Relaxed structures from a DFT study of O on Sb's site at the coherent twin boundary on (111) in GaSb (F-43m)

They can include metastable forms and reference structures, such as a clean host or a free molecule. Learned potentials proposed many of the starting structures, and made any amorphous part.

A guest at one site (Ga120OSb119, charge +1), relaxed in r2SCAN:
240
Lattice="13.009 -7.5107 0 0 15.0215 0 0 0 35.4334" pbc="T T T"
Ga 0.188 0.108 0.459
O 0.52 0.3 2.438
Sb 10.941 -3.916 2.628
Sb 8.667 -0.077 2.636
Sb 4.309 0.038 2.602
Sb 12.992 -0.007 2.631
Sb 2.188 3.712 2.602
Sb 10.823 3.67 2.622
Sb 6.514 3.761 2.634
Sb 4.266 7.544 2.636
Sb 8.59 7.538 2.622
Sb 6.49 11.255 2.631
Sb 2.08 11.433 2.628
Ga 1.896 -0.906 3.281
Ga 0.164 2.095 3.282
Ga 8.682 -4.988 3.536
Ga 10.871 -1.354 3.523
Ga 6.451 -1.275 3.527
Ga 8.635 2.434 3.545
Ga 4.359 2.517 3.517
Ga 2.121 6.224 3.527
Ga 6.425 6.261 3.545
Ga 0.022 10.012 3.536
Ga 4.264 10.091 3.523
Ga 10.39 5.999 3.705
Sb 13.005 -5.138 6.013
Sb 2.054 13.831 6.013
Sb 6.46 -1.265 6.168
Sb 10.81 -1.289 6.165
Sb 4.304 2.485 6.169
Sb 8.642 2.464 6.188
Sb 12.983 2.482 6.176
Sb 2.135 6.227 6.168
Sb 6.456 6.252 6.188
Sb 4.289 10.006 6.165
Sb 8.641 10.002 6.176
Sb 10.802 6.237 6.254
Ga 12.978 -2.597 6.965
Ga 4.24 12.538 6.965
Ga 10.824 -6.245 7.052
Ga 8.632 -2.519 7.066
Ga 2.135 1.233 7.077
Ga 6.461 1.233 7.073
Ga 10.823 1.22 7.068
Ga 4.298 4.979 7.073
Ga 8.596 4.963 7.086
Ga 2.134 8.735 7.066
Ga 6.468 8.762 7.068
Ga 0.004 12.496 7.052
Sb 12.981 -2.559 9.666
Sb 8.637 -2.515 9.731
Sb 2.143 1.237 9.739
Sb 6.476 1.237 9.738
Sb 10.821 1.228 9.735
Sb 4.309 4.99 9.738
Sb 12.991 4.997 9.724
Sb 2.14 8.737 9.731
Sb 6.474 8.757 9.735
Sb 10.823 8.752 9.724
Sb 4.275 12.521 9.666
Sb 8.641 4.989 9.751
Ga 12.987 -5.027 10.631
Ga 6.453 -1.274 10.601
Ga 10.828 -1.286 10.598
Ga 4.311 2.489 10.63
Ga 8.649 2.477 10.628
Ga 12.987 2.489 10.617
Ga 2.123 6.225 10.601
Ga 10.818 6.246 10.614
Ga 6.47 6.252 10.628
Ga 4.3 10.02 10.598
Ga 8.649 10.002 10.617
Ga 2.14 13.76 10.631
Sb 12.991 -5.018 13.279
Sb 6.476 -1.269 13.258
Sb 10.83 -1.27 13.256
Sb 4.317 2.492 13.279
Sb 8.655 2.491 13.277
Sb 12.991 2.495 13.27
Sb 2.139 6.243 13.258
Sb 6.485 6.25 13.277
Sb 10.823 6.249 13.268
Sb 4.315 10.013 13.256
Sb 8.656 10.003 13.27
Sb 2.15 13.759 13.279
Ga 8.654 -0.021 14.141
Ga 4.309 7.505 14.141
Ga 10.822 -3.766 14.161
Ga 4.319 -0.011 14.164
Ga 12.989 -0.011 14.155
Ga 2.15 3.746 14.164
Ga 6.485 3.744 14.162
Ga 10.824 3.745 14.159
Ga 8.655 7.502 14.159
Ga 12.99 7.5 14.161
Ga 2.15 11.255 14.161
Ga 6.485 11.254 14.155
Sb 10.829 -3.761 16.817
Sb 4.327 -0.007 16.818
Sb 8.661 -0.011 16.803
Sb 12.998 -0.006 16.813
Sb 6.493 3.749 16.818
Sb 10.83 3.75 16.815
Sb 2.157 3.751 16.818
Sb 4.321 7.507 16.803
Sb 8.662 7.505 16.815
Sb 12.998 7.504 16.816
Sb 2.158 11.259 16.817
Sb 6.494 11.259 16.813
Ga 8.661 -2.509 17.703
Ga 12.998 -2.508 17.702
Ga 2.158 1.246 17.702
Ga 6.497 1.244 17.701
Ga 10.827 1.244 17.697
Ga 4.325 5.005 17.701
Ga 8.663 5.002 17.702
Ga 12.999 5.001 17.702
Ga 2.158 8.756 17.703
Ga 6.491 8.755 17.697
Ga 10.83 8.757 17.702
Ga 4.327 12.511 17.702
Sb 8.67 -2.504 20.361
Sb 13.006 -2.504 20.359
Sb 6.504 1.248 20.361
Sb 10.836 1.249 20.357
Sb 2.165 1.25 20.359
Sb 4.333 5.009 20.361
Sb 8.67 5.006 20.359
Sb 13.007 5.006 20.359
Sb 2.167 8.76 20.361
Sb 6.5 8.76 20.357
Sb 10.838 8.761 20.359
Sb 4.335 12.516 20.359
Ga 13.007 -5.008 21.244
Ga 6.501 -1.255 21.25
Ga 10.84 -1.253 21.249
Ga 4.335 2.502 21.241
Ga 8.671 2.503 21.247
Ga 13.006 2.501 21.241
Ga 6.504 6.258 21.247
Ga 10.838 6.258 21.243
Ga 4.335 10.014 21.249
Ga 8.669 10.013 21.241
Ga 2.167 13.768 21.244
Ga 2.164 6.258 21.25
Sb 8.68 -5.005 23.899
Sb 6.509 -1.253 23.908
Sb 2.174 -1.249 23.901
Sb 10.85 -1.247 23.907
Sb 0.005 2.507 23.901
Sb 4.34 2.506 23.899
Sb 8.679 2.509 23.905
Sb 2.17 6.264 23.908
Sb 6.512 6.262 23.905
Sb 10.847 6.263 23.9
Sb 0.006 10.02 23.899
Sb 4.345 10.02 23.907
Ga 6.518 -3.757 24.804
Ga 10.846 -3.753 24.792
Ga 0.006 0.004 24.787
Ga 4.34 0.003 24.793
Ga 8.678 0.003 24.788
Ga 2.173 3.757 24.793
Ga 6.507 3.757 24.792
Ga 10.85 3.762 24.792
Ga 0.005 7.524 24.804
Ga 4.342 7.514 24.788
Ga 8.682 7.516 24.792
Ga 2.173 11.27 24.792
Sb 6.538 -3.758 27.486
Sb 10.859 -3.745 27.471
Sb 0.016 0.009 27.465
Sb 4.349 0.005 27.471
Sb 8.687 0.008 27.462
Sb 2.179 3.763 27.471
Sb 6.511 3.76 27.47
Sb 10.859 3.77 27.471
Sb 0.014 7.542 27.486
Sb 4.351 7.52 27.462
Sb 8.694 7.52 27.471
Sb 2.186 11.277 27.471
Ga 6.522 -1.246 28.35
Ga 8.689 2.514 28.342
Ga 2.182 6.272 28.35
Ga 6.522 6.268 28.342
Ga 8.714 -5.01 28.392
Ga 2.179 -1.243 28.358
Ga 10.859 -1.237 28.351
Ga 0.013 2.509 28.358
Ga 4.343 2.507 28.366
Ga 10.864 6.272 28.362
Ga 4.358 10.023 28.351
Ga 0.018 10.051 28.392
Sb 2.188 -1.241 31.021
Sb 6.529 -1.246 31.003
Sb 10.864 -1.235 31.005
Sb 0.019 2.515 31.021
Sb 4.345 2.509 31.029
Sb 8.697 2.517 30.994
Sb 2.185 6.277 31.003
Sb 6.527 6.273 30.994
Sb 10.867 6.274 31.028
Sb 4.363 10.026 31.005
Sb 8.737 -5.018 31.065
Sb 0.023 10.076 31.065
Ga 4.361 -2.493 31.889
Ga 8.7 -2.494 31.885
Ga 2.166 1.251 31.912
Ga 6.533 1.262 31.87
Ga 10.865 1.271 31.884
Ga 0.021 5.024 31.889
Ga 4.359 5.027 31.87
Ga 8.691 5.018 31.876
Ga 2.19 8.782 31.885
Ga 6.533 8.774 31.884
Ga 10.92 -6.28 31.991
Ga 0.021 12.598 31.991
Sb 4.346 -2.489 34.542
Sb 8.695 -2.487 34.538
Sb 6.556 1.268 34.522
Sb 10.877 1.273 34.54
Sb 0.017 5.009 34.542
Sb 4.377 5.044 34.522
Sb 8.689 5.016 34.531
Sb 2.194 8.774 34.538
Sb 6.541 8.783 34.54
Sb 2.213 1.278 34.59
Sb 10.971 -6.292 34.705
Sb 0.036 12.647 34.705
Ga 10.847 -3.751 35.425
Ga 6.521 -3.732 35.411
Ga 4.397 0.027 35.395
Ga 8.711 0.015 35.42
Ga 2.221 3.795 35.395
Ga 6.522 3.766 35.412
Ga 10.867 3.788 35.4
Ga 0.028 7.514 35.411
Ga 4.368 7.537 35.42
Ga 8.714 7.517 35.4
Ga 2.175 11.269 35.425

A guest at one site (Ga120OSb119, charge +1), relaxed in r2SCAN:
240
Lattice="13.009 -7.5107 0 0 15.0215 0 0 0 35.4334" pbc="T T T"
Ga 0.001 14.801 0.46
O 0.001 14.416 2.438
Sb 6.508 -3.743 2.631
Sb 10.775 -3.702 2.623
Sb 4.148 -0.011 2.628
Sb 8.609 0.039 2.636
Sb 2.235 3.807 2.623
Sb 6.502 3.768 2.631
Sb 10.888 3.755 2.602
Sb 0.001 7.495 2.634
Sb 4.401 7.549 2.636
Sb 8.862 7.499 2.628
Sb 2.123 11.266 2.602
Ga 11.277 6.317 3.282
Ga 1.734 13.828 3.281
Ga 6.402 -1.232 3.522
Ga 10.8 -1.188 3.545
Ga 4.35 2.481 3.536
Ga 8.68 2.557 3.527
Ga 2.211 6.322 3.544
Ga 6.609 6.278 3.523
Ga 0.001 9.984 3.516
Ga 8.661 9.992 3.536
Ga 4.331 10.067 3.527
Ga 0.001 3.02 3.705
Sb 2.058 -1.189 6.013
Sb 10.951 6.322 6.013
Sb 8.668 -4.979 6.176
Sb 6.488 -1.212 6.165
Sb 10.823 -1.211 6.188
Sb 4.342 2.532 6.177
Sb 8.685 2.543 6.168
Sb 2.187 6.3 6.188
Sb 6.522 6.299 6.165
Sb 0.001 10.047 6.168
Sb 4.326 10.054 6.168
Sb 0.001 2.543 6.255
Ga 4.272 -2.434 6.965
Ga 8.738 5.077 6.966
Ga 8.656 -2.476 7.068
Ga 2.19 1.255 7.053
Ga 6.513 1.291 7.066
Ga 10.848 1.295 7.073
Ga 4.355 5.035 7.068
Ga 0.001 5.091 7.086
Ga 2.163 8.806 7.073
Ga 6.499 8.803 7.066
Ga 10.821 8.766 7.053
Ga 0.001 12.552 7.076
Sb 10.841 -6.244 9.725
Sb 4.302 -2.458 9.666
Sb 8.662 -2.48 9.734
Sb 2.168 1.266 9.725
Sb 6.512 1.282 9.731
Sb 10.842 1.278 9.738
Sb 4.346 5.03 9.735
Sb 8.706 5.052 9.667
Sb 2.167 8.788 9.738
Sb 6.496 8.793 9.731
Sb 0 12.541 9.738
Sb 0 5.037 9.751
Ga 8.67 -4.988 10.617
Ga 2.161 -1.23 10.631
Ga 6.48 -1.231 10.598
Ga 10.829 -1.226 10.628
Ga -0.001 2.522 10.614
Ga 4.337 2.523 10.617
Ga 8.679 2.552 10.601
Ga 2.178 6.285 10.628
Ga 6.527 6.28 10.598
Ga 10.846 6.281 10.631
Ga -0.001 10.036 10.63
Ga 4.329 10.063 10.601
Sb 8.675 -4.992 13.27
Sb 2.169 -1.236 13.279
Sb 6.496 -1.238 13.256
Sb 10.84 -1.235 13.277
Sb 0.001 2.519 13.268
Sb 4.336 2.519 13.27
Sb 8.673 2.532 13.258
Sb 2.171 6.276 13.277
Sb 6.515 6.273 13.256
Sb 10.842 6.275 13.279
Sb 0.001 10.032 13.279
Sb 4.338 10.043 13.258
Ga 8.664 0.021 14.141
Ga 4.345 7.532 14.141
Ga 6.506 -3.738 14.156
Ga 10.841 -3.741 14.159
Ga 0 0.016 14.161
Ga 4.337 0.015 14.161
Ga 2.169 3.769 14.159
Ga 6.504 3.772 14.155
Ga 10.84 3.77 14.164
Ga 0 7.527 14.163
Ga 8.673 7.526 14.161
Ga 2.17 11.281 14.164
Sb 6.505 -3.748 16.813
Sb 10.841 -3.748 16.815
Sb 0 0.008 16.816
Sb 4.337 0.008 16.817
Sb 8.669 0.01 16.803
Sb 2.168 3.762 16.815
Sb 6.504 3.763 16.813
Sb 10.84 3.762 16.819
Sb 0 7.519 16.818
Sb 4.34 7.521 16.803
Sb 8.672 7.518 16.817
Sb 2.17 11.273 16.818
Ga 10.84 -6.253 17.702
Ga 4.337 -2.497 17.703
Ga 8.672 -2.494 17.697
Ga 2.168 1.258 17.702
Ga 6.505 1.259 17.703
Ga 10.837 1.256 17.702
Ga 0 5.013 17.702
Ga 4.336 5.017 17.697
Ga 8.67 5.013 17.702
Ga 2.171 8.767 17.702
Ga 6.503 8.769 17.703
Ga 0 12.524 17.702
Sb 8.673 -2.504 20.357
Sb 2.169 1.249 20.359
Sb 6.506 1.248 20.361
Sb 10.838 1.248 20.361
Sb 0 5.005 20.359
Sb 4.337 5.007 20.357
Sb 8.672 5.004 20.36
Sb 2.171 8.759 20.361
Sb 6.503 8.759 20.361
Sb 10.841 8.76 20.359
Sb 0 12.516 20.359
Sb 4.338 12.515 20.36
Ga 6.504 -1.257 21.249
Ga 10.841 -1.257 21.247
Ga 0 2.5 21.243
Ga 4.336 2.501 21.241
Ga 2.168 6.254 21.247
Ga 6.505 6.254 21.249
Ga 10.84 6.255 21.244
Ga 0 10.01 21.241
Ga 8.672 10.012 21.241
Ga 2.169 13.766 21.244
Ga 8.671 2.501 21.25
Ga 4.337 10.012 21.25
Sb 6.504 -1.268 23.908
Sb 10.842 -1.266 23.905
Sb 0 2.491 23.9
Sb 4.334 2.49 23.899
Sb 8.669 2.494 23.908
Sb 2.167 6.245 23.905
Sb 6.505 6.243 23.908
Sb 10.84 6.247 23.901
Sb 0 10.004 23.899
Sb 4.339 10.005 23.908
Sb 8.674 10.001 23.899
Sb 2.169 13.758 23.901
Ga 10.84 -3.773 24.792
Ga 4.335 -0.013 24.792
Ga 8.672 -0.013 24.788
Ga 2.167 3.738 24.792
Ga 6.495 3.737 24.804
Ga 10.841 3.743 24.793
Ga -0.001 7.501 24.792
Ga 4.336 7.498 24.788
Ga 8.673 7.498 24.792
Ga 6.512 11.248 24.804
Ga 2.167 11.254 24.793
Ga -0.001 15.008 24.787
Sb 10.845 -3.783 27.472
Sb 4.337 -0.025 27.471
Sb 8.673 -0.021 27.462
Sb 2.166 3.728 27.472
Sb 6.486 3.723 27.486
Sb 10.84 3.738 27.471
Sb 0.001 7.498 27.47
Sb 4.337 7.49 27.462
Sb 8.674 7.486 27.471
Sb 2.17 11.248 27.472
Sb 6.525 11.234 27.486
Sb 0.001 14.999 27.465
Ga 10.843 -1.275 28.342
Ga 8.67 2.482 28.35
Ga 2.169 6.236 28.342
Ga 4.342 9.993 28.35
Ga 6.509 -1.278 28.351
Ga 0.001 2.474 28.362
Ga 4.315 2.466 28.393
Ga 6.503 6.233 28.351
Ga 10.844 6.242 28.358
Ga 0.001 10.004 28.366
Ga 8.697 9.977 28.392
Ga 2.168 13.753 28.358
Sb 6.508 -1.286 31.005
Sb 10.841 -1.285 30.994
Sb 0.001 2.468 31.028
Sb 8.666 2.474 31.003
Sb 2.169 6.226 30.994
Sb 6.502 6.225 31.005
Sb 10.841 6.231 31.021
Sb 0 9.999 31.029
Sb 4.344 9.985 31.003
Sb 2.169 13.742 31.021
Sb 4.295 2.447 31.066
Sb 8.715 9.958 31.065
Ga 8.678 -2.539 31.884
Ga 6.5 1.218 31.885
Ga 10.837 1.217 31.87
Ga 0.001 4.981 31.876
Ga 4.333 4.972 31.884
Ga 8.67 4.975 31.889
Ga 2.174 8.728 31.87
Ga 6.511 8.729 31.885
Ga 0.001 12.515 31.911
Ga 4.341 12.486 31.889
Ga 2.111 1.188 31.991
Ga 10.9 8.7 31.991
Sb 8.674 -2.551 34.54
Sb 6.508 1.219 34.538
Sb 10.831 1.193 34.522
Sb 0 4.982 34.532
Sb 4.336 4.96 34.539
Sb 8.68 4.986 34.542
Sb 2.18 8.704 34.522
Sb 6.503 8.729 34.538
Sb 4.33 12.497 34.542
Sb 0 12.461 34.59
Sb 2.075 1.15 34.706
Sb 10.936 8.66 34.705
Ga 10.857 -3.799 35.4
Ga 4.338 -0.013 35.425
Ga 8.668 -0.044 35.42
Ga 2.154 3.712 35.4
Ga 6.516 3.725 35.411
Ga 10.835 3.685 35.395
Ga 0.002 7.485 35.413
Ga 4.344 7.467 35.419
Ga 8.673 7.498 35.425
Ga 2.176 11.196 35.395
Ga 6.495 11.236 35.411

A guest at one site (Ga120OSb119, charge +1), relaxed in r2SCAN:
240
Lattice="13.009 -7.5107 0 0 15.0215 0 0 0 35.4334" pbc="T T T"
Sb 10.833 -3.763 2.643
Sb 4.328 -0.009 2.642
Sb 13 -0.006 2.646
Sb 2.159 3.748 2.642
Sb 6.493 3.746 2.644
Sb 10.832 3.748 2.644
Sb 8.664 7.503 2.644
Sb 13 7.503 2.644
Sb 2.16 11.258 2.644
Sb 6.497 11.256 2.646
Sb 8.664 -0.011 2.658
Sb 4.325 7.504 2.658
Ga 13.001 -5.015 3.525
Ga 6.49 -1.265 3.537
Ga 10.837 -1.263 3.538
Ga 4.323 2.493 3.529
Ga 8.663 2.498 3.53
Ga 13 2.499 3.531
Ga 2.152 6.248 3.537
Ga 6.497 6.249 3.53
Ga 10.832 6.251 3.528
Ga 4.327 10.012 3.538
Ga 8.667 10.005 3.531
Ga 2.16 13.762 3.525
Sb 12.993 -5.023 6.185
Sb 6.475 -1.271 6.197
Sb 10.832 -1.272 6.199
Sb 4.314 2.488 6.187
Sb 8.657 2.495 6.188
Sb 12.994 2.495 6.189
Sb 2.14 6.239 6.197
Sb 6.492 6.246 6.188
Sb 10.826 6.247 6.189
Sb 4.317 10.013 6.199
Sb 8.66 10.001 6.189
Sb 2.149 13.76 6.185
Ga 8.653 -2.515 7.071
Ga 12.991 -2.539 7.113
Ga 2.144 1.235 7.081
Ga 6.487 1.238 7.063
Ga 10.826 1.237 7.069
Ga 4.318 4.995 7.063
Ga 8.663 4.999 7.086
Ga 12.995 5.001 7.078
Ga 2.151 8.747 7.071
Ga 10.83 8.749 7.078
Ga 6.487 8.753 7.068
Ga 4.299 12.516 7.113
Sb 8.641 -2.52 9.746
Sb 6.477 1.234 9.735
Sb 10.821 1.231 9.743
Sb 4.308 4.99 9.735
Sb 2.139 8.742 9.746
Sb 6.477 8.754 9.742
Sb 12.981 -2.569 9.807
Sb 2.139 1.234 9.768
Sb 8.66 4.999 9.77
Sb 12.986 4.993 9.761
Sb 10.817 8.748 9.761
Sb 4.266 12.525 9.807
Ga 6.471 -1.267 10.629
Ga 10.813 -1.274 10.629
Ga 4.314 2.49 10.622
Ga 8.646 2.48 10.615
Ga 12.983 2.484 10.635
Ga 2.139 6.236 10.629
Ga 6.472 6.246 10.615
Ga 4.304 10 10.629
Ga 8.643 10 10.635
Ga 12.983 -5.091 10.734
Ga 10.838 6.256 10.656
Ga 2.084 13.788 10.735
Sb 6.464 -1.276 13.282
Sb 10.812 -1.267 13.279
Sb 4.316 2.49 13.275
Sb 8.629 2.463 13.264
Sb 12.988 2.499 13.285
Sb 2.129 6.235 13.282
Sb 6.449 6.239 13.264
Sb 10.791 6.229 13.33
Sb 4.31 9.995 13.279
Sb 8.659 9.997 13.285
Sb 12.969 -5.139 13.446
Sb 2.035 13.799 13.446
Ga 4.292 -0.01 14.142
Ga 2.138 3.72 14.142
Ga 10.783 3.713 14.137
Ga 8.607 7.481 14.137
Ga 10.83 -3.762 14.165
Ga 8.638 -0.029 14.162
Ga 12.977 -0.007 14.152
Ga 6.483 3.741 14.152
Ga 4.295 7.493 14.162
Ga 6.484 11.24 14.152
Ga 2.158 11.258 14.165
Ga 12.817 7.399 14.629
O 12.486 7.209 16.608
Sb 10.926 -3.924 16.801
Sb 6.514 -3.748 16.805
Sb 4.416 -0.031 16.799
Sb 8.738 -0.037 16.811
Sb 6.492 3.747 16.807
Sb 2.182 3.838 16.798
Sb 10.817 3.795 16.777
Sb 0.012 7.515 16.806
Sb 8.696 7.469 16.777
Sb 4.338 7.585 16.811
Sb 2.064 11.424 16.801
Ga 12.841 5.414 17.453
Ga 11.11 8.413 17.453
Ga 8.741 -2.585 17.697
Ga 12.983 -2.504 17.712
Ga 6.581 1.248 17.72
Ga 10.883 1.284 17.703
Ga 8.646 4.991 17.693
Ga 4.372 5.073 17.72
Ga 6.554 8.783 17.703
Ga 2.134 8.862 17.697
Ga 4.323 12.495 17.712
Ga 2.613 1.508 17.879
Sb 10.954 -6.323 20.187
Sb 0.001 12.647 20.187
Sb 8.717 -2.501 20.341
Sb 10.872 1.281 20.346
Sb 8.702 5.023 20.346
Sb 2.194 8.798 20.341
Sb 6.546 8.773 20.347
Sb 4.365 -2.495 20.355
Sb 2.207 1.273 20.433
Sb 6.553 1.257 20.365
Sb 0.023 5.026 20.355
Sb 4.366 5.044 20.365
Ga 8.767 -5.031 21.14
Ga 0.028 10.106 21.139
Ga 13.004 -4.988 21.223
Ga 6.54 -1.254 21.237
Ga 10.869 -1.227 21.239
Ga 8.71 2.529 21.247
Ga 2.185 6.289 21.237
Ga 6.546 6.277 21.247
Ga 10.872 6.276 21.245
Ga 4.373 10.024 21.239
Ga 2.183 13.754 21.223
Ga 4.413 2.547 21.26
Sb 8.735 -5.016 23.822
Sb 0.025 10.07 23.821
Sb 2.181 -1.243 23.876
Sb 6.534 -1.249 23.884
Sb 10.864 -1.234 23.886
Sb 0.016 2.508 23.876
Sb 4.365 2.518 23.905
Sb 8.7 2.517 23.894
Sb 2.187 6.28 23.884
Sb 6.531 6.273 23.894
Sb 10.862 6.27 23.889
Sb 4.365 10.023 23.886
Ga 6.556 -3.765 24.741
Ga 0.019 7.557 24.741
Ga 10.864 -3.743 24.771
Ga 0.017 0.008 24.78
Ga 4.357 0.001 24.767
Ga 8.695 0.012 24.78
Ga 2.181 3.77 24.767
Ga 6.537 3.772 24.789
Ga 10.87 3.768 24.777
Ga 4.359 7.521 24.78
Ga 8.7 7.527 24.777
Ga 2.191 11.278 24.771
Sb 6.534 -3.758 27.423
Sb 10.857 -3.748 27.443
Sb 4.352 0.004 27.441
Sb 8.688 0.007 27.448
Sb 2.182 3.763 27.441
Sb 10.862 3.763 27.447
Sb 0.016 7.533 27.423
Sb 4.353 7.516 27.448
Sb 8.692 7.521 27.448
Sb 2.185 11.272 27.443
Sb 0.017 0.007 27.45
Sb 6.523 3.763 27.456
Ga 8.693 -5 28.342
Ga 6.521 -1.254 28.326
Ga 2.185 -1.247 28.337
Ga 10.863 -1.24 28.326
Ga 0.015 2.512 28.336
Ga 4.35 2.509 28.335
Ga 8.693 2.51 28.34
Ga 2.177 6.27 28.327
Ga 6.523 6.269 28.34
Ga 10.857 6.266 28.338
Ga 0.019 10.024 28.342
Ga 4.36 10.023 28.326
Sb 8.681 -5.005 30.994
Sb 2.178 -1.251 30.99
Sb 6.512 -1.254 30.982
Sb 10.852 -1.249 30.983
Sb 0.008 2.506 30.99
Sb 4.344 2.504 30.99
Sb 8.683 2.505 30.992
Sb 2.173 6.261 30.982
Sb 6.514 6.262 30.992
Sb 10.849 6.26 30.991
Sb 0.01 10.015 30.994
Sb 4.348 10.018 30.983
Ga 10.85 -6.258 31.876
Ga 4.346 -2.503 31.876
Ga 8.683 -2.499 31.873
Ga 6.514 1.25 31.872
Ga 2.175 1.252 31.875
Ga 10.849 1.251 31.878
Ga 0.008 5.01 31.876
Ga 4.342 5.011 31.872
Ga 8.68 5.008 31.879
Ga 2.18 8.764 31.873
Ga 6.511 8.765 31.878
Ga 0.009 12.52 31.876
Sb 8.673 -2.505 34.533
Sb 2.168 1.248 34.532
Sb 6.506 1.246 34.532
Sb 10.839 1.247 34.537
Sb 0 5.005 34.533
Sb 4.335 5.006 34.532
Sb 8.672 5.003 34.535
Sb 2.17 8.758 34.533
Sb 6.502 8.759 34.536
Sb 10.841 8.759 34.533
Sb 0 12.514 34.533
Sb 4.337 12.513 34.533
Ga 10.84 -3.758 35.418
Ga 4.336 -0.004 35.417
Ga 8.672 -0.005 35.429
Ga 2.167 3.752 35.417
Ga 6.501 3.75 35.418
Ga 10.84 3.752 35.419
Ga 0 7.508 35.42
Ga 4.334 7.507 35.429
Ga 8.672 7.507 35.419
Ga 2.168 11.262 35.418
Ga 6.505 11.262 35.42
Ga -0.001 15.018 35.419
